Relaxed surfaces of GeAg2CdS4 (Pna21)

Miller indices refer to the conventional cell with roughly a = 13.7 Å, b = 8.0 Å, c = 6.6 Å. A slab's termination, or an adsorbate's site, needn't be the most stable one. Unless it was free, the lattice is the bulk crystal's, which may come from another functional.

A (100) slab (8 Ag, 4 Cd, 4 Ge and 16 S atoms), relaxed in r2SCAN+rVV10:
32
Lattice="6.6127 0 0 0 7.9806 0 0 0 25.8266" pbc="T T F"
S 0.677 4.326 6.933
S 0.714 7.959 7.15
Ag 2.818 3.84 7.927
S 4.412 5.902 8.021
Cd 3.022 7.943 7.975
Ge 0.039 6.063 8.111
Ag 0.238 2.272 8.309
S 4.25 2.013 8.739
S 0.81 5.937 10.237
Ag 3.369 5.899 10.361
S 1.167 1.957 10.712
Ge 3.39 1.948 10.802
Ag 6.581 4 11.619
Cd 0 7.885 11.609
S 4.071 0.056 11.761
S 4.076 3.826 11.779
S 0.769 7.816 14.047
S 0.765 4.046 14.066
Ag 3.274 0.009 14.208
Cd 3.307 3.894 14.217
Ge 0.083 5.938 15.025
S 4.473 5.947 15.115
Ag 0.063 1.909 15.466
S 4.117 1.946 15.59
S 0.944 6.004 17.088
Ag 3.544 6.263 17.517
Ge 3.346 2.073 17.716
S 1.106 1.912 17.805
Cd 6.328 3.953 17.852
Ag 6.124 7.83 17.9
S 4.021 3.969 18.676
S 3.983 0.336 18.894

A (210) slab (16 Ag, 8 Cd, 8 Ge and 32 S atoms), relaxed in r2SCAN+rVV10 with the first 24 atoms held:
64
Lattice="6.6127 0 0 0 21.0651 0 0 0 23.882" pbc="T T F"
S 0.718 1.331 10.083
S 0.738 11.939 10.157
Ag 3.205 1.431 10.281
Cd 3.268 12.021 10.366
S 4.024 5.868 10.928
Ag 6.511 6.08 10.998
S 4.045 16.485 10.993
Cd 6.574 16.705 11.042
S 0.805 8.429 11.221
S 0.805 19.066 11.311
Ag 3.342 8.289 11.39
Ag 3.342 18.919 11.474
Ag 0.035 2.146 12.408
Ag 0.035 12.776 12.492
S 4.111 1.999 12.571
S 4.111 12.637 12.661
Cd 3.268 4.36 12.84
S 0.738 4.58 12.889
Ag 3.205 14.985 12.883
S 0.718 15.197 12.954
Cd 6.574 9.044 13.516
Ag 6.511 19.634 13.601
S 4.045 9.126 13.725
S 4.024 19.734 13.799
S 3.978 6.351 7.248
S 3.995 16.923 7.269
S 0.745 19.808 7.632
S 0.763 9.33 7.699
Ag 6.305 17.554 7.767
Ag 6.136 7.238 7.875
Ag 2.99 8.413 8.189
Cd 3.006 18.972 8.176
S 3.883 3.031 8.466
S 3.902 13.641 8.492
S 1.028 5.267 8.807
Cd 6.255 3.276 8.944
Ge 3.277 5.13 8.907
S 1.07 15.8 8.931
Ag 6.265 13.787 9
Ge 3.322 15.677 9.006
Ge 0.025 9.875 9.676
S 4.406 9.884 9.672
Ge 0.005 20.337 9.657
S 4.401 20.392 9.664
S 1.095 0.673 14.218
Ge 3.311 0.728 14.225
S 1.099 11.181 14.21
Ge 3.332 11.19 14.206
Ge 0.015 5.388 14.876
Ag 2.959 7.278 14.882
Cd 2.949 17.789 14.938
S 4.376 5.265 14.951
Ge 6.583 15.935 14.975
S 4.335 15.798 15.075
S 0.595 7.424 15.39
S 0.577 18.034 15.416
Cd 6.312 2.094 15.706
Ag 6.297 12.652 15.693
Ag 2.83 13.827 16.007
Ag 2.999 3.511 16.115
S 4.051 1.257 16.25
S 4.069 11.735 16.183
S 0.688 4.142 16.613
S 0.672 14.714 16.634

A (310) slab (24 Ag, 12 Cd, 12 Ge and 48 S atoms), relaxed in r2SCAN+rVV10 with the first 47 atoms held:
96
Lattice="6.6127 0 0 0 27.6077 0 0 0 28.1689" pbc="T T F"
Ag 0.035 2.195 11.174
Cd 3.268 4.451 11.18
S 0.738 4.676 11.187
S 1.099 11.419 11.205
Ge 3.318 11.402 11.178
Cd 3.268 18.429 11.28
S 4.111 2.082 11.361
S 0.805 15.062 12.796
Ge 0.012 5.76 12.99
S 4.405 5.792 12.991
S 0.718 7.877 13.018
S 4.024 12.493 12.992
Ag 6.511 12.714 13.021
Ag 3.342 14.957 12.989
Ag 6.511 26.515 13.02
S 1.099 1.129 13.222
Ge 3.318 1.16 13.223
Ag 3.205 8.013 13.194
Ag 0.035 19.571 13.225
Ag 3.205 21.815 13.192
S 0.718 22.036 13.221
S 4.024 26.651 13.196
S 4.111 19.466 13.417
S 0.805 4.839 14.852
Cd 6.574 16.1 14.934
S 4.045 2.245 15.026
Cd 6.574 2.47 15.034
Ag 3.342 4.726 15.04
Ge 0.012 23.126 15.036
S 4.405 23.11 15.009
Ag 0.035 9.116 15.148
S 4.045 16.219 15.125
S 0.738 25.23 15.063
Cd 3.268 11.372 15.154
S 0.738 11.597 15.161
S 1.099 18.34 15.178
Ge 3.318 18.323 15.152
S 4.111 9.003 15.335
Cd 3.268 25.35 15.254
S 0.805 21.983 16.77
Ag 6.511 5.828 16.994
Ge 0.012 12.681 16.964
S 4.405 12.713 16.965
S 0.718 14.798 16.991
S 4.024 19.414 16.966
Ag 6.511 19.635 16.995
Ag 3.342 21.878 16.962
S 0.613 25.62 7.136
S 3.895 22.73 7.336
Ag 6.213 23.441 7.765
Cd 2.871 24.908 7.851
S 0.456 1.168 8.896
S 4.259 26.703 8.876
Ge 6.501 26.661 8.972
S 0.719 15.266 9.165
S 3.878 19.724 9.17
S 0.975 21.861 9.18
S 4.038 12.316 9.346
Ge 3.232 21.814 9.258
Ag 2.678 0.851 9.755
Ag 2.939 14.477 9.811
Ag 6.228 19.879 9.764
Ag 6.283 13.15 9.882
S 0.673 25.582 10.8
Ag 3.239 25.55 10.949
Ge 0.009 16.179 11.012
S 4.394 16.19 11.002
S 3.924 23.027 11.027
S 3.889 9.237 11.095
Cd 6.483 23.161 11.087
S 0.763 18.273 11.193
Cd 6.26 9.49 11.468
Ag 3.057 14.691 16.679
S 4.052 5.971 17.082
S 0.697 1.376 17.225
S 1.104 8.002 17.19
Ge 3.316 8.064 17.191
Ag 3.231 1.179 17.324
Ag 0.045 26.441 17.338
S 4.088 26.363 17.406
Cd 6.326 9.631 18.434
Ag 3.048 11.207 18.444
Cd 6.337 23.474 18.452
Cd 2.991 4.315 18.615
S 0.702 11.823 18.908
Ge 0.019 2.493 19.072
S 0.624 4.634 19.09
S 4.034 8.981 19.079
S 4.016 23.032 19.123
Ge 3.352 25.146 19.182
S 4.38 2.416 19.254
S 1.112 25.287 19.37
Ag 2.934 0.55 20.418
Ag 6.171 27.122 20.476
S 0.779 1.58 20.9
S 4.066 26.077 21.032

A (011) slab (24 Ag, 12 Cd, 12 Ge and 48 S atoms), relaxed in r2SCAN+rVV10 with the first 44 atoms held:
96
Lattice="10.3642 0 0 0 13.747 0 0 0 29.7579" pbc="T T F"
S 4.635 2.27 11.538
S 9.817 4.603 11.538
S 4.567 9.15 11.455
S 9.749 11.47 11.455
Ag 6.646 7.92 12.292
Ag 1.464 12.701 12.292
Ag 6.746 1.046 12.374
Ag 1.563 5.827 12.374
S 0.811 8.135 13.132
S 5.993 12.486 13.132
S 0.859 1.261 13.172
S 6.041 5.612 13.172
Ag 3.139 9.065 13.501
Ag 8.321 11.555 13.501
Cd 3.174 2.164 13.613
Cd 8.356 4.709 13.613
S 7.859 9.144 14.21
S 2.677 11.477 14.21
S 7.954 2.277 14.262
S 2.772 4.597 14.262
Ge 9.738 8.12 14.823
Ge 4.556 12.501 14.823
Ge 9.828 1.246 14.898
Ge 4.646 5.627 14.898
S 4.042 7.701 15.427
S 9.224 12.92 15.427
S 4.149 0.827 15.515
S 9.331 6.046 15.515
Ag 6.209 2.192 16.045
Ag 1.027 4.682 16.045
Cd 6.092 9.038 16.031
Cd 0.91 11.583 16.031
S 0.348 9.15 16.547
S 5.53 11.47 16.547
S 0.416 2.27 16.63
S 5.598 4.603 16.63
Ag 2.427 7.92 17.384
Ag 7.609 12.701 17.384
Ag 2.526 1.046 17.466
Ag 7.709 5.827 17.466
S 6.956 8.135 18.224
S 1.774 12.486 18.224
S 7.004 1.261 18.263
S 1.822 5.612 18.263
S 4.643 8.263 7.717
S 9.825 12.358 7.717
S 4.939 1.46 7.962
S 10.121 5.414 7.962
Ag 0.685 7.582 8.228
Ag 5.867 13.039 8.228
Ag 6.718 8.27 8.821
Ag 1.536 12.351 8.821
S 1.735 2.177 9.068
S 6.917 4.696 9.068
Cd 7.019 2.238 9.186
Cd 1.837 4.636 9.186
S 1.764 9.466 9.169
S 6.946 11.155 9.169
Ge 3.617 8.256 9.6
Ge 8.799 12.365 9.6
Ge 3.638 1.319 9.783
Ge 8.82 5.555 9.783
S 8.378 7.656 10.388
S 3.196 12.965 10.388
S 8.41 0.699 10.477
S 3.228 6.174 10.477
Ag 0.08 2.15 10.935
Ag 5.263 4.723 10.935
Cd 0.033 9.107 10.96
Cd 5.215 11.514 10.96
Cd 9.361 2.079 18.706
Cd 4.179 4.795 18.706
Ag 9.359 8.925 18.698
Ag 4.176 11.696 18.698
S 3.799 2.301 19.218
S 8.981 4.573 19.218
S 3.71 9.164 19.172
S 8.892 11.457 19.172
Ge 5.597 1.234 20.024
Ge 0.415 5.64 20.024
Ge 5.569 8.194 19.985
Ge 0.387 12.426 19.985
S 0.146 0.842 20.645
S 5.329 6.031 20.645
Cd 1.646 9.252 20.578
Cd 6.828 11.369 20.578
S 10.136 7.641 20.705
S 4.954 12.979 20.705
Ag 2.011 2.634 20.824
Ag 7.193 4.239 20.824
Ag 8.407 1.418 21.57
Ag 3.225 5.456 21.57
S 6.372 9.223 21.702
S 1.19 11.398 21.702
S 6.217 2.268 21.897
S 1.034 4.606 21.897
